Relaxed surfaces of RuSnTe (P21/c)

Miller indices refer to the conventional cell with roughly a = 6.7 Å, b = 6.7 Å, c = 6.7 Å, beta = 122.3°. A slab's termination, or an adsorbate's site, needn't be the most stable one. Unless it was free, the lattice is the bulk crystal's, which may come from another functional.

A (100) slab (8 Ru, 8 Sn and 8 Te atoms), relaxed in RPBE:
24
Lattice="6.8412 0 0 0 6.9065 0 0 0 24.2431" pbc="T T F"
Sn 5.688 3.248 7.378
Sn 4.574 6.702 7.378
Ru 0.002 0.944 7.993
Ru 3.419 4.397 7.993
Te 2.478 1.917 8.144
Te 0.943 5.37 8.144
Te 5.935 1.729 10.254
Te 4.326 5.183 10.254
Ru 3.468 2.669 10.596
Ru 6.794 6.122 10.596
Sn 2.291 0.348 11.198
Sn 1.13 3.801 11.198
Sn 5.712 0.048 13.045
Sn 4.55 3.501 13.045
Ru 3.373 1.181 13.647
Ru 0.047 4.634 13.647
Te 0.906 2.12 13.989
Te 2.515 5.573 13.989
Te 4.363 1.933 16.099
Te 5.899 5.386 16.099
Ru 6.839 2.906 16.25
Ru 3.423 6.359 16.25
Sn 1.153 0.601 16.865
Sn 2.267 4.054 16.865

A (100) slab with H added as an adsorbate (1 H, 8 Ru, 8 Sn and 8 Te atoms), relaxed in RPBE with the first 14 atoms held:
25
Lattice="6.8412 0 0 0 6.9065 0 0 0 24.2431" pbc="T T F"
Sn 5.688 3.248 6.128
Sn 4.574 6.702 6.128
Ru 0.002 0.944 6.743
Ru 3.419 4.397 6.743
Te 2.478 1.917 6.894
Te 0.943 5.37 6.894
Te 5.935 1.729 9.004
Te 4.326 5.183 9.004
Ru 3.468 2.669 9.346
Ru 6.794 6.122 9.346
Sn 2.291 0.348 9.948
Sn 1.13 3.801 9.948
Sn 5.712 0.048 11.795
Sn 4.55 3.501 11.795
Ru 3.371 1.177 12.38
Ru 0.04 4.625 12.414
Te 0.891 2.109 12.731
Te 2.513 5.576 12.729
Te 4.34 1.979 14.811
Te 5.881 5.415 14.875
Ru 3.41 6.398 14.988
Ru 6.824 2.974 15.069
Sn 1.136 0.634 15.54
Sn 2.268 4.115 15.618
H 6.513 2.851 16.67

A (001) slab (8 Ru, 8 Sn and 8 Te atoms), relaxed in RPBE:
24
Lattice="6.8412 0 0 0 6.9411 0 0 0 24.2174" pbc="T T F"
Te 2.591 0.183 7.086
Sn 1.304 3.832 7.466
Ru 3.503 2.546 7.909
Ru 0.209 6.185 8.04
Te 5.993 1.65 8.203
Sn 4.598 5.024 8.186
Sn 2.318 1.813 10.095
Te 0.864 5.21 10.302
Ru 6.78 0.755 10.632
Ru 3.36 4.309 10.736
Te 4.308 6.734 11.14
Sn 5.663 3.113 11.223
Sn 1.178 6.939 12.994
Te 2.533 3.318 13.077
Ru 3.481 5.743 13.482
Ru 0.061 2.355 13.586
Te 5.978 4.842 13.915
Sn 4.523 1.298 14.122
Te 0.848 1.46 16.015
Sn 2.243 5.028 16.031
Ru 6.632 3.867 16.178
Ru 3.339 0.565 16.309
Sn 5.537 6.22 16.751
Te 4.251 2.927 17.132

A (001) slab with H added as an adsorbate (1 H, 8 Ru, 8 Sn and 8 Te atoms), relaxed in RPBE with the first 16 atoms held:
25
Lattice="6.8412 0 0 0 6.9411 0 0 0 24.2174" pbc="T T F"
Te 2.591 0.183 5.836
Sn 1.304 3.832 6.216
Ru 3.503 2.546 6.659
Ru 0.209 6.185 6.79
Sn 4.598 5.024 6.936
Te 5.993 1.65 6.953
Sn 2.318 1.813 8.845
Te 0.864 5.21 9.052
Ru 6.78 0.755 9.382
Ru 3.36 4.309 9.486
Te 4.308 6.734 9.89
Sn 5.663 3.113 9.973
Sn 1.178 6.939 11.744
Te 2.533 3.318 11.827
Ru 3.481 5.743 12.232
Ru 0.061 2.355 12.336
Te 5.985 4.844 12.648
Sn 4.517 1.298 12.875
Te 0.832 1.413 14.782
Sn 2.274 4.959 14.77
Ru 3.321 0.511 15.044
Ru 6.638 3.808 14.951
Sn 5.509 6.145 15.452
Te 4.207 2.857 15.898
H 0.296 4.081 16.484

A (001) slab with H added as an adsorbate (1 H, 8 Ru, 8 Sn and 8 Te atoms), relaxed in RPBE with the first 16 atoms held:
25
Lattice="6.8412 0 0 0 6.9411 0 0 0 24.2174" pbc="T T F"
Te 2.591 0.183 5.836
Sn 1.304 3.832 6.216
Ru 3.503 2.546 6.659
Ru 0.209 6.185 6.79
Sn 4.598 5.024 6.936
Te 5.993 1.65 6.953
Sn 2.318 1.813 8.845
Te 0.864 5.21 9.052
Ru 6.78 0.755 9.382
Ru 3.36 4.309 9.486
Te 4.308 6.734 9.89
Sn 5.663 3.113 9.973
Sn 1.178 6.939 11.744
Te 2.533 3.318 11.827
Ru 3.481 5.743 12.232
Ru 0.061 2.355 12.336
Te 5.962 4.84 12.669
Sn 4.554 1.266 12.859
Sn 2.225 5.034 14.713
Te 0.871 1.5 14.822
Ru 6.642 3.909 14.943
Ru 3.387 0.55 15.17
Sn 5.675 6.305 15.562
Te 4.254 2.97 15.708
H 3.052 6.273 16.254
